Relaxed surfaces of CsCo2As2 (I4/mmm)

Miller indices refer to the conventional cell with roughly a = 3.8 Å, c = 14.8 Å. A slab's termination, or an adsorbate's site, needn't be the most stable one. Unless it was free, the lattice is the bulk crystal's, which may come from another functional.

A (001) slab (8 As, 8 Co and 4 Cs atoms), relaxed in r2SCAN:
20
Lattice="5.3421 0 0 0 5.3421 0 0 0 31.4272" pbc="T T F"
Cs 0 0 8.408
As 2.671 0 10.653
As 0 2.671 10.653
Co 1.335 1.335 11.949
Co 4.007 1.335 11.949
Co 1.335 4.007 11.949
Co 4.007 4.007 11.949
As 0 0 13.242
As 2.671 2.671 13.24
Cs 2.671 0 15.714
Cs 0 2.671 15.714
As 0 0 18.187
As 2.671 2.671 18.185
Co 1.336 1.336 19.478
Co 4.006 1.336 19.478
Co 1.336 4.006 19.478
Co 4.006 4.006 19.478
As 2.671 0 20.774
As 0 2.671 20.774
Cs 2.671 2.671 23.019

A (001) slab (4 As, 4 Co and 2 Cs atoms), relaxed in r2SCAN with the first 4 atoms held:
10
Lattice="3.7774 0 0 0 3.7774 0 0 0 28.959" pbc="T T F"
Cs 0 0 13.245
As 1.889 1.889 15.714
Co 1.889 0 17.007
Co 0 1.889 17.007
As 0 0 8.206
Co 1.889 0 9.488
Co 0 1.889 9.488
As 1.889 1.889 10.782
As 0 0 18.307
Cs 1.889 1.889 20.489
